Relaxed structures: Pm-3m Mg3NF3(100) on P-3m1 MgI2(0001)

5 cells of Mg3NF3(100) on 6 of MgI2(0001), with [010] along [11-20]; the film is strained by +3.3% and −0.6% in the plane and −0.4% along its normal. The learned potential PET-MAD placed the film on the substrate, for up to three pairs of terminations. DFT then relaxed up to 6 Å on each side of the interface, with the rest of the substrate held and the rest of the film rigid, and the same atoms of each slab alone.

The interface (75 F, 36 I, 93 Mg and 25 N atoms), relaxed in r2SCAN+rVV10:
229
Lattice="4.1553 0 0 0 21.5917 0 0 0 53.76" pbc="T T F"
I 2.075 1.196 7.364
I 4.152 4.794 7.364
I 2.075 8.393 7.364
I 4.152 11.992 7.364
I 2.075 15.59 7.364
I 4.152 19.189 7.364
Mg 2.073 3.593 9.018
Mg 4.15 7.192 9.018
Mg 2.073 10.79 9.018
Mg 4.15 14.389 9.018
Mg 2.073 17.988 9.018
Mg 4.15 21.586 9.018
I 4.151 2.395 10.679
I 2.073 5.993 10.679
I 4.151 9.592 10.679
I 2.073 13.191 10.679
I 4.151 16.789 10.679
I 2.073 20.388 10.679
I 2.078 1.2 14.199
I 0 4.798 14.199
I 2.078 8.397 14.199
I 0 11.995 14.199
I 2.078 15.594 14.199
I 0 19.193 14.199
Mg 0 0 15.865
Mg 2.078 3.599 15.865
Mg 0 7.197 15.865
Mg 2.078 10.796 15.865
Mg 0 14.394 15.865
Mg 2.078 17.993 15.865
I 0 2.399 17.53
I 2.078 5.998 17.53
I 0 9.596 17.53
I 2.078 13.195 17.53
I 0 16.794 17.53
I 2.078 20.392 17.53
I 2.11 1.222 21.026
I 0.019 4.812 21.005
I 2.092 8.406 20.993
I 0.013 12.004 20.994
I 2.115 15.601 21.026
I 4.144 19.192 21.026
Mg 0.018 0.015 22.672
Mg 2.1 3.653 22.688
Mg 0.025 7.22 22.672
Mg 2.079 10.806 22.67
Mg 0.039 14.37 22.689
Mg 2.078 17.988 22.689
I 0.04 2.43 24.344
I 2.114 6.024 24.349
I 4.144 9.618 24.326
I 2.043 20.398 24.332
I 2.1 13.199 24.352
I 0.046 16.782 24.355
F 0.731 0.978 27.435
F 2.782 3.167 27.384
F 0.708 5.331 27.424
F 2.81 7.502 27.383
F 2.811 11.779 27.386
F 0.708 13.95 27.425
F 2.782 16.114 27.386
F 0.731 18.302 27.435
F 2.828 20.437 27.439
Mg 0.713 3.158 27.491
Mg 0.729 7.486 27.51
F 0.747 9.641 27.465
Mg 0.73 11.795 27.511
Mg 0.714 16.122 27.492
Mg 0.74 20.436 27.522
Mg 0.726 1.001 29.519
F 2.803 1.008 29.541
N 0.718 3.162 29.525
Mg 2.796 3.16 29.51
Mg 0.721 5.319 29.51
F 2.799 5.324 29.529
N 0.726 7.479 29.536
Mg 2.804 7.482 29.521
Mg 0.729 9.641 29.53
N 0.727 11.802 29.537
Mg 2.805 11.799 29.521
Mg 0.721 13.961 29.511
F 2.799 13.957 29.53
N 0.718 16.119 29.526
Mg 2.796 16.12 29.511
Mg 0.726 18.279 29.519
F 2.803 18.273 29.541
Mg 2.81 20.436 29.533
F 2.806 9.64 29.55
N 0.732 20.436 29.551
F 0.725 1.01 31.612
Mg 0.721 3.163 31.615
F 2.799 3.166 31.605
F 0.722 5.321 31.607
Mg 0.725 7.475 31.619
F 2.803 7.478 31.609
F 0.726 9.64 31.612
Mg 0.726 11.806 31.62
F 2.803 11.802 31.61
F 0.723 13.961 31.608
Mg 0.721 16.119 31.615
F 2.799 16.115 31.605
F 0.725 18.272 31.612
Mg 0.728 20.436 31.624
F 2.806 20.436 31.617
Mg 0.724 1.004 33.702
F 2.802 1.004 33.702
N 0.724 3.163 33.702
Mg 2.802 3.163 33.702
Mg 0.724 5.322 33.702
F 2.802 5.322 33.702
N 0.724 7.481 33.702
Mg 2.802 7.481 33.702
Mg 0.724 9.64 33.702
F 2.802 9.64 33.702
N 0.724 11.8 33.702
Mg 2.802 11.8 33.702
Mg 0.724 13.959 33.702
F 2.802 13.959 33.702
N 0.724 16.118 33.702
Mg 2.802 16.118 33.702
Mg 0.724 18.277 33.702
F 2.802 18.277 33.702
N 0.724 20.436 33.702
Mg 2.802 20.436 33.702
F 0.724 1.004 35.785
Mg 0.724 3.163 35.785
F 2.802 3.163 35.785
F 0.724 5.322 35.785
Mg 0.724 7.481 35.785
F 2.802 7.481 35.785
F 0.724 9.64 35.785
Mg 0.724 11.8 35.785
F 2.802 11.8 35.785
F 0.724 13.959 35.785
Mg 0.724 16.118 35.785
F 2.802 16.118 35.785
F 0.724 18.277 35.785
Mg 0.724 20.436 35.785
F 2.802 20.436 35.785
Mg 0.724 1.004 37.867
F 2.802 1.004 37.867
N 0.724 3.163 37.867
Mg 2.802 3.163 37.867
Mg 0.724 5.322 37.867
F 2.802 5.322 37.867
N 0.724 7.481 37.867
Mg 2.802 7.481 37.867
Mg 0.724 9.64 37.867
F 2.802 9.64 37.867
N 0.724 11.8 37.867
Mg 2.802 11.8 37.867
Mg 0.724 13.959 37.867
F 2.802 13.959 37.867
N 0.724 16.118 37.867
Mg 2.802 16.118 37.867
Mg 0.724 18.277 37.867
F 2.802 18.277 37.867
N 0.724 20.436 37.867
Mg 2.802 20.436 37.867
F 0.724 1.004 39.95
Mg 0.724 3.163 39.95
F 2.802 3.163 39.95
F 0.724 5.322 39.95
Mg 0.724 7.481 39.95
F 2.802 7.481 39.95
F 0.724 9.64 39.95
Mg 0.724 11.8 39.95
F 2.802 11.8 39.95
F 0.724 13.959 39.95
Mg 0.724 16.118 39.95
F 2.802 16.118 39.95
F 0.724 18.277 39.95
Mg 0.724 20.436 39.95
F 2.802 20.436 39.95
Mg 0.724 1.002 42.037
F 2.802 1.004 42.031
N 0.724 3.162 42.031
Mg 2.801 3.16 42.041
Mg 0.724 5.321 42.037
F 2.802 5.322 42.031
N 0.724 7.48 42.031
Mg 2.801 7.478 42.041
Mg 0.724 9.639 42.037
F 2.802 9.64 42.031
N 0.724 11.799 42.031
Mg 2.801 11.797 42.041
Mg 0.724 13.957 42.037
F 2.802 13.959 42.031
N 0.724 16.117 42.031
Mg 2.801 16.115 42.041
Mg 0.724 18.276 42.037
F 2.802 18.277 42.031
N 0.724 20.435 42.031
Mg 2.801 20.433 42.041
F 0.719 1.002 44.12
Mg 0.721 3.16 44.128
F 2.799 3.16 44.121
F 0.719 5.32 44.12
Mg 0.721 7.478 44.128
F 2.799 7.479 44.121
F 0.719 9.638 44.12
Mg 0.721 11.797 44.128
F 2.799 11.797 44.121
F 0.719 13.957 44.12
Mg 0.721 16.115 44.128
F 2.799 16.115 44.121
F 0.719 18.275 44.12
Mg 0.721 20.433 44.128
F 2.799 20.434 44.121
Mg 0.719 1 46.21
N 0.719 3.16 46.212
Mg 0.719 5.319 46.21
N 0.719 7.478 46.212
Mg 0.719 9.637 46.21
N 0.719 11.797 46.212
Mg 0.719 13.956 46.21
N 0.719 16.115 46.212
Mg 0.719 18.274 46.21
N 0.719 20.433 46.212
Mg 2.797 3.16 46.271
Mg 2.797 7.478 46.271
Mg 2.797 11.797 46.271
Mg 2.797 16.115 46.271
Mg 2.797 20.433 46.271
F 2.797 1.001 46.431
F 2.797 5.319 46.431
F 2.797 9.638 46.431
F 2.797 13.956 46.431
F 2.797 18.274 46.431

The strained slab of Pm-3m Mg3NF3(100) alone (75 F, 75 Mg and 25 N atoms), relaxed in r2SCAN+rVV10:
175
Lattice="4.1553 0 0 0 21.5917 0 0 0 33.6" pbc="T T F"
F 0.722 1.006 7.318
F 2.8 3.165 7.27
F 0.722 5.325 7.318
F 2.8 7.482 7.27
F 0.722 9.643 7.318
F 2.8 11.8 7.27
F 0.722 13.961 7.318
F 2.8 16.119 7.27
F 0.722 18.28 7.318
F 2.8 20.438 7.27
Mg 0.723 3.163 7.39
Mg 0.723 7.481 7.39
Mg 0.723 11.8 7.391
Mg 0.723 16.118 7.39
Mg 0.723 20.437 7.391
Mg 0.723 1.005 9.398
F 2.8 1.006 9.425
N 0.723 3.165 9.418
Mg 2.8 3.165 9.398
Mg 0.723 5.324 9.398
F 2.8 5.324 9.424
N 0.723 7.483 9.418
Mg 2.8 7.483 9.399
Mg 0.723 9.642 9.398
F 2.8 9.642 9.425
N 0.723 11.801 9.418
Mg 2.8 11.802 9.399
Mg 0.723 13.96 9.398
F 2.8 13.96 9.425
N 0.723 16.12 9.418
Mg 2.8 16.12 9.399
Mg 0.723 18.279 9.398
F 2.8 18.279 9.425
N 0.723 20.438 9.418
Mg 2.8 20.438 9.399
F 0.723 1.006 11.494
Mg 0.724 3.165 11.5
F 2.801 3.165 11.492
F 0.723 5.324 11.494
Mg 0.724 7.483 11.5
F 2.801 7.484 11.492
F 0.723 9.643 11.493
Mg 0.724 11.802 11.5
F 2.801 11.802 11.492
F 0.723 13.961 11.493
Mg 0.724 16.12 11.5
F 2.801 16.12 11.492
F 0.723 18.279 11.493
Mg 0.724 20.438 11.5
F 2.801 20.438 11.492
Mg 0.725 1.006 13.583
F 2.802 1.006 13.583
N 0.725 3.166 13.583
Mg 2.802 3.166 13.583
Mg 0.725 5.325 13.583
F 2.802 5.325 13.583
N 0.725 7.484 13.583
Mg 2.802 7.484 13.583
Mg 0.725 9.643 13.583
F 2.802 9.643 13.583
N 0.725 11.802 13.583
Mg 2.802 11.802 13.583
Mg 0.725 13.961 13.583
F 2.802 13.961 13.583
N 0.725 16.121 13.583
Mg 2.802 16.121 13.583
Mg 0.725 18.28 13.583
F 2.802 18.28 13.583
N 0.725 20.439 13.583
Mg 2.802 20.439 13.583
F 0.725 1.006 15.665
Mg 0.725 3.166 15.665
F 2.802 3.166 15.665
F 0.725 5.325 15.665
Mg 0.725 7.484 15.665
F 2.802 7.484 15.665
F 0.725 9.643 15.665
Mg 0.725 11.802 15.665
F 2.802 11.802 15.665
F 0.725 13.961 15.665
Mg 0.725 16.121 15.665
F 2.802 16.121 15.665
F 0.725 18.28 15.665
Mg 0.725 20.439 15.665
F 2.802 20.439 15.665
Mg 0.725 1.006 17.748
F 2.802 1.006 17.748
N 0.725 3.166 17.748
Mg 2.802 3.166 17.748
Mg 0.725 5.325 17.748
F 2.802 5.325 17.748
N 0.725 7.484 17.748
Mg 2.802 7.484 17.748
Mg 0.725 9.643 17.748
F 2.802 9.643 17.748
N 0.725 11.802 17.748
Mg 2.802 11.802 17.748
Mg 0.725 13.961 17.748
F 2.802 13.961 17.748
N 0.725 16.121 17.748
Mg 2.802 16.121 17.748
Mg 0.725 18.28 17.748
F 2.802 18.28 17.748
N 0.725 20.439 17.748
Mg 2.802 20.439 17.748
F 0.725 1.006 19.83
Mg 0.725 3.166 19.83
F 2.802 3.166 19.83
F 0.725 5.325 19.83
Mg 0.725 7.484 19.83
F 2.802 7.484 19.83
F 0.725 9.643 19.83
Mg 0.725 11.802 19.83
F 2.802 11.802 19.83
F 0.725 13.961 19.83
Mg 0.725 16.121 19.83
F 2.802 16.121 19.83
F 0.725 18.28 19.83
Mg 0.725 20.439 19.83
F 2.802 20.439 19.83
Mg 0.725 1.005 21.918
F 2.803 1.006 21.911
N 0.724 3.164 21.912
Mg 2.801 3.163 21.922
Mg 0.725 5.323 21.918
F 2.803 5.325 21.911
N 0.724 7.483 21.912
Mg 2.801 7.481 21.922
Mg 0.725 9.642 21.918
F 2.803 9.643 21.911
N 0.724 11.801 21.912
Mg 2.801 11.8 21.922
Mg 0.725 13.96 21.918
F 2.803 13.961 21.911
N 0.724 16.12 21.912
Mg 2.801 16.118 21.922
Mg 0.725 18.278 21.918
F 2.803 18.28 21.911
N 0.724 20.438 21.912
Mg 2.801 20.436 21.922
F 0.719 1.004 24.001
Mg 0.721 3.163 24.008
F 2.799 3.163 24.002
F 0.719 5.323 24.001
Mg 0.721 7.481 24.008
F 2.799 7.481 24.002
F 0.719 9.641 24.001
Mg 0.721 11.8 24.008
F 2.799 11.8 24.002
F 0.719 13.959 24.001
Mg 0.721 16.118 24.008
F 2.799 16.118 24.002
F 0.719 18.278 24.001
Mg 0.721 20.436 24.008
F 2.799 20.436 24.002
Mg 0.72 1.003 26.09
N 0.719 3.163 26.092
Mg 0.72 5.322 26.09
N 0.719 7.481 26.092
Mg 0.72 9.64 26.09
N 0.719 11.799 26.092
Mg 0.72 13.958 26.09
N 0.719 16.118 26.092
Mg 0.72 18.277 26.09
N 0.719 20.436 26.092
Mg 2.797 3.163 26.152
Mg 2.797 7.481 26.152
Mg 2.797 11.799 26.152
Mg 2.797 16.118 26.152
Mg 2.797 20.436 26.152
F 2.798 1.004 26.312
F 2.798 5.322 26.312
F 2.798 9.64 26.312
F 2.798 13.959 26.312
F 2.798 18.277 26.312

The interface (75 F, 36 I, 93 Mg and 25 N atoms), relaxed in r2SCAN+rVV10:
229
Lattice="4.1553 0 0 0 21.5917 0 0 0 53.76" pbc="T T F"
I 2.075 1.196 7.231
I 4.152 4.794 7.231
I 2.075 8.393 7.231
I 4.152 11.992 7.231
I 2.075 15.59 7.231
I 4.152 19.189 7.231
Mg 2.073 3.593 8.885
Mg 4.15 7.192 8.885
Mg 2.073 10.79 8.885
Mg 4.15 14.389 8.885
Mg 2.073 17.988 8.885
Mg 4.15 21.586 8.885
I 4.151 2.395 10.546
I 2.073 5.993 10.546
I 4.151 9.592 10.546
I 2.073 13.191 10.546
I 4.151 16.789 10.546
I 2.073 20.388 10.546
I 2.078 1.2 14.066
I 0 4.798 14.066
I 2.078 8.397 14.066
I 0 11.995 14.066
I 2.078 15.594 14.066
I 0 19.193 14.066
Mg 0 0 15.732
Mg 2.078 3.599 15.732
Mg 0 7.197 15.732
Mg 2.078 10.796 15.732
Mg 0 14.394 15.732
Mg 2.078 17.993 15.732
I 0 2.399 17.397
I 2.078 5.998 17.397
I 0 9.596 17.397
I 2.078 13.195 17.397
I 0 16.794 17.397
I 2.078 20.392 17.397
I 2.09 8.391 20.825
I 0.013 12.021 20.845
I 2.088 1.196 20.919
I 0.013 4.802 20.865
I 2.091 15.611 20.893
I 0.013 19.198 20.931
Mg 2.091 3.626 22.547
Mg 0.013 7.216 22.507
Mg 2.091 10.792 22.484
Mg 0.012 0.016 22.595
Mg 0.014 14.394 22.552
Mg 2.091 17.986 22.586
I 0.01 9.609 24.147
I 0.013 2.448 24.23
I 2.093 6.032 24.196
I 2.093 13.184 24.201
I 0.015 16.764 24.246
I 2.089 20.398 24.259
F 2.13 3.196 27.523
F 2.13 16.16 27.526
F 2.131 7.528 27.561
F 2.131 11.829 27.573
Mg 2.13 1.034 27.72
Mg 0.052 3.198 27.739
N 0.052 5.36 27.74
Mg 2.13 5.36 27.682
Mg 2.131 9.679 27.729
N 0.052 13.996 27.741
Mg 2.13 13.997 27.685
Mg 0.052 16.158 27.739
Mg 2.13 18.323 27.718
F 2.131 20.475 27.667
N 0.053 1.035 27.753
Mg 0.053 7.519 27.769
N 0.053 9.679 27.765
Mg 0.053 11.838 27.772
N 0.053 18.322 27.751
Mg 0.053 20.474 27.79
Mg 0.053 1.048 29.839
F 2.131 1.056 29.833
F 0.053 3.2 29.823
Mg 0.052 5.352 29.827
F 2.13 5.356 29.821
F 0.053 7.515 29.834
Mg 0.053 9.678 29.845
F 2.131 9.678 29.839
F 0.053 11.842 29.836
Mg 0.052 14.005 29.828
F 2.13 14.002 29.822
F 0.053 16.157 29.823
Mg 0.053 18.308 29.838
F 2.131 18.302 29.832
F 0.053 20.474 29.849
N 0.053 1.044 31.924
Mg 2.13 1.043 31.922
Mg 0.053 3.202 31.926
F 2.13 3.202 31.918
N 0.053 5.358 31.92
Mg 2.13 5.359 31.915
Mg 0.053 7.517 31.926
F 2.131 7.518 31.918
N 0.053 9.678 31.926
Mg 2.131 9.678 31.926
Mg 0.053 11.84 31.926
F 2.131 11.839 31.919
N 0.053 13.999 31.92
Mg 2.13 13.998 31.916
Mg 0.053 16.155 31.927
F 2.13 16.156 31.918
N 0.053 18.313 31.924
Mg 2.13 18.314 31.922
Mg 0.053 20.474 31.928
F 2.131 20.474 31.922
Mg 0.053 1.042 34.01
F 2.13 1.042 34.01
F 0.053 3.201 34.01
Mg 0.053 5.36 34.01
F 2.13 5.36 34.01
F 0.053 7.519 34.01
Mg 0.053 9.678 34.01
F 2.13 9.678 34.01
F 0.053 11.838 34.01
Mg 0.053 13.997 34.01
F 2.13 13.997 34.01
F 0.053 16.156 34.01
Mg 0.053 18.315 34.01
F 2.13 18.315 34.01
F 0.053 20.474 34.01
N 0.053 1.042 36.093
Mg 2.13 1.042 36.093
Mg 0.053 3.201 36.093
F 2.13 3.201 36.093
N 0.053 5.36 36.093
Mg 2.13 5.36 36.093
Mg 0.053 7.519 36.093
F 2.13 7.519 36.093
N 0.053 9.678 36.093
Mg 2.13 9.678 36.093
Mg 0.053 11.838 36.093
F 2.13 11.838 36.093
N 0.053 13.997 36.093
Mg 2.13 13.997 36.093
Mg 0.053 16.156 36.093
F 2.13 16.156 36.093
N 0.053 18.315 36.093
Mg 2.13 18.315 36.093
Mg 0.053 20.474 36.093
F 2.13 20.474 36.093
Mg 0.053 1.042 38.175
F 2.13 1.042 38.175
F 0.053 3.201 38.175
Mg 0.053 5.36 38.175
F 2.13 5.36 38.175
F 0.053 7.519 38.175
Mg 0.053 9.678 38.175
F 2.13 9.678 38.175
F 0.053 11.838 38.175
Mg 0.053 13.997 38.175
F 2.13 13.997 38.175
F 0.053 16.156 38.175
Mg 0.053 18.315 38.175
F 2.13 18.315 38.175
F 0.053 20.474 38.175
N 0.053 1.042 40.258
Mg 2.13 1.042 40.258
Mg 0.053 3.201 40.258
F 2.13 3.201 40.258
N 0.053 5.36 40.258
Mg 2.13 5.36 40.258
Mg 0.053 7.519 40.258
F 2.13 7.519 40.258
N 0.053 9.678 40.258
Mg 2.13 9.678 40.258
Mg 0.053 11.838 40.258
F 2.13 11.838 40.258
N 0.053 13.997 40.258
Mg 2.13 13.997 40.258
Mg 0.053 16.156 40.258
F 2.13 16.156 40.258
N 0.053 18.315 40.258
Mg 2.13 18.315 40.258
Mg 0.053 20.474 40.258
F 2.13 20.474 40.258
Mg 0.051 1.04 42.342
F 2.129 1.041 42.343
F 0.049 3.201 42.339
Mg 0.051 5.358 42.342
F 2.129 5.359 42.343
F 0.049 7.519 42.339
Mg 0.051 9.677 42.342
F 2.129 9.677 42.343
F 0.049 11.838 42.339
Mg 0.051 13.995 42.342
F 2.129 13.996 42.343
F 0.049 16.156 42.339
Mg 0.051 18.313 42.342
F 2.129 18.314 42.343
F 0.049 20.474 42.339
N 0.049 1.039 44.42
Mg 2.127 1.037 44.447
Mg 0.048 3.198 44.444
F 2.127 3.2 44.405
N 0.049 5.358 44.42
Mg 2.127 5.355 44.447
Mg 0.048 7.517 44.444
F 2.127 7.518 44.405
N 0.049 9.676 44.42
Mg 2.127 9.674 44.447
Mg 0.048 11.835 44.444
F 2.127 11.837 44.405
N 0.049 13.994 44.42
Mg 2.127 13.992 44.447
Mg 0.048 16.153 44.444
F 2.127 16.155 44.405
N 0.049 18.313 44.42
Mg 2.127 18.31 44.447
Mg 0.048 20.472 44.444
F 2.127 20.473 44.405
Mg 0.049 1.038 46.46
F 0.045 3.2 46.506
Mg 0.049 5.356 46.46
F 0.045 7.518 46.506
Mg 0.049 9.675 46.46
F 0.045 11.836 46.506
Mg 0.049 13.993 46.46
F 0.045 16.155 46.506
Mg 0.049 18.311 46.46
F 0.045 20.473 46.506
F 2.126 1.04 46.553
F 2.126 5.359 46.553
F 2.126 9.677 46.553
F 2.126 13.995 46.553
F 2.126 18.313 46.553

The strained slab of Pm-3m Mg3NF3(100) alone (75 F, 75 Mg and 25 N atoms), relaxed in r2SCAN+rVV10:
175
Lattice="4.1553 0 0 0 21.5917 0 0 0 33.6" pbc="T T F"
F 2.131 3.203 7.31
F 2.131 7.521 7.31
F 2.131 11.84 7.31
F 2.131 16.158 7.311
F 2.131 20.476 7.311
N 0.054 1.044 7.509
Mg 2.131 1.044 7.462
Mg 0.053 3.203 7.518
N 0.054 5.362 7.509
Mg 2.131 5.362 7.462
Mg 0.054 7.521 7.518
N 0.054 9.68 7.509
Mg 2.131 9.681 7.462
Mg 0.053 11.84 7.518
N 0.054 13.999 7.509
Mg 2.131 13.999 7.462
Mg 0.053 16.158 7.518
N 0.054 18.317 7.509
Mg 2.131 18.317 7.462
Mg 0.053 20.476 7.519
Mg 0.054 1.044 9.593
F 2.132 1.044 9.587
F 0.054 3.203 9.591
Mg 0.054 5.362 9.593
F 2.132 5.362 9.587
F 0.054 7.521 9.591
Mg 0.054 9.681 9.593
F 2.132 9.681 9.587
F 0.054 11.84 9.591
Mg 0.054 13.998 9.593
F 2.132 13.999 9.587
F 0.054 16.158 9.591
Mg 0.054 18.317 9.593
F 2.132 18.317 9.588
F 0.054 20.476 9.591
N 0.055 1.044 11.681
Mg 2.133 1.044 11.68
Mg 0.055 3.203 11.686
F 2.133 3.204 11.678
N 0.055 5.363 11.681
Mg 2.133 5.362 11.68
Mg 0.055 7.522 11.686
F 2.133 7.522 11.678
N 0.055 9.681 11.681
Mg 2.133 9.681 11.68
Mg 0.055 11.84 11.686
F 2.133 11.84 11.678
N 0.055 13.999 11.681
Mg 2.133 13.999 11.68
Mg 0.055 16.158 11.686
F 2.133 16.159 11.678
N 0.055 18.318 11.682
Mg 2.133 18.317 11.68
Mg 0.055 20.477 11.686
F 2.133 20.477 11.678
Mg 0.056 1.045 13.77
F 2.134 1.045 13.77
F 0.056 3.204 13.77
Mg 0.056 5.364 13.77
F 2.134 5.364 13.77
F 0.056 7.523 13.77
Mg 0.056 9.682 13.77
F 2.134 9.682 13.77
F 0.056 11.841 13.77
Mg 0.056 14 13.77
F 2.134 14 13.77
F 0.056 16.159 13.77
Mg 0.056 18.319 13.77
F 2.134 18.319 13.77
F 0.056 20.478 13.77
N 0.056 1.045 15.853
Mg 2.134 1.045 15.853
Mg 0.056 3.204 15.853
F 2.134 3.204 15.853
N 0.056 5.364 15.853
Mg 2.134 5.364 15.853
Mg 0.056 7.523 15.853
F 2.134 7.523 15.853
N 0.056 9.682 15.853
Mg 2.134 9.682 15.853
Mg 0.056 11.841 15.853
F 2.134 11.841 15.853
N 0.056 14 15.853
Mg 2.134 14 15.853
Mg 0.056 16.159 15.853
F 2.134 16.159 15.853
N 0.056 18.319 15.853
Mg 2.134 18.319 15.853
Mg 0.056 20.478 15.853
F 2.134 20.478 15.853
Mg 0.056 1.045 17.935
F 2.134 1.045 17.935
F 0.056 3.204 17.935
Mg 0.056 5.364 17.935
F 2.134 5.364 17.935
F 0.056 7.523 17.935
Mg 0.056 9.682 17.935
F 2.134 9.682 17.935
F 0.056 11.841 17.935
Mg 0.056 14 17.935
F 2.134 14 17.935
F 0.056 16.159 17.935
Mg 0.056 18.319 17.935
F 2.134 18.319 17.935
F 0.056 20.478 17.935
N 0.056 1.045 20.018
Mg 2.134 1.045 20.018
Mg 0.056 3.204 20.018
F 2.134 3.204 20.018
N 0.056 5.364 20.018
Mg 2.134 5.364 20.018
Mg 0.056 7.523 20.018
F 2.134 7.523 20.018
N 0.056 9.682 20.018
Mg 2.134 9.682 20.018
Mg 0.056 11.841 20.018
F 2.134 11.841 20.018
N 0.056 14 20.018
Mg 2.134 14 20.018
Mg 0.056 16.159 20.018
F 2.134 16.159 20.018
N 0.056 18.319 20.018
Mg 2.134 18.319 20.018
Mg 0.056 20.478 20.018
F 2.134 20.478 20.018
Mg 0.055 1.043 22.101
F 2.132 1.044 22.102
F 0.053 3.204 22.099
Mg 0.055 5.362 22.101
F 2.132 5.362 22.102
F 0.053 7.522 22.099
Mg 0.055 9.68 22.101
F 2.132 9.681 22.102
F 0.053 11.841 22.099
Mg 0.055 13.998 22.101
F 2.132 13.999 22.102
F 0.053 16.159 22.099
Mg 0.055 18.317 22.101
F 2.132 18.317 22.102
F 0.053 20.477 22.099
N 0.053 1.043 24.18
Mg 2.131 1.04 24.207
Mg 0.052 3.201 24.204
F 2.131 3.203 24.165
N 0.053 5.361 24.18
Mg 2.131 5.359 24.207
Mg 0.052 7.52 24.204
F 2.131 7.522 24.165
N 0.053 9.679 24.18
Mg 2.131 9.677 24.207
Mg 0.052 11.838 24.204
F 2.131 11.84 24.165
N 0.053 13.998 24.18
Mg 2.131 13.995 24.207
Mg 0.052 16.157 24.204
F 2.131 16.158 24.165
N 0.053 18.316 24.18
Mg 2.131 18.314 24.207
Mg 0.052 20.475 24.204
F 2.131 20.477 24.165
Mg 0.052 1.041 26.22
Mg 0.052 5.359 26.22
Mg 0.052 9.678 26.22
Mg 0.052 13.996 26.22
Mg 0.052 18.315 26.22
F 2.129 1.044 26.313
F 0.048 3.203 26.266
F 2.129 5.362 26.313
F 0.048 7.521 26.266
F 2.129 9.68 26.313
F 0.048 11.84 26.266
F 2.129 13.998 26.313
F 0.048 16.158 26.266
F 2.129 18.317 26.313
F 0.048 20.476 26.266
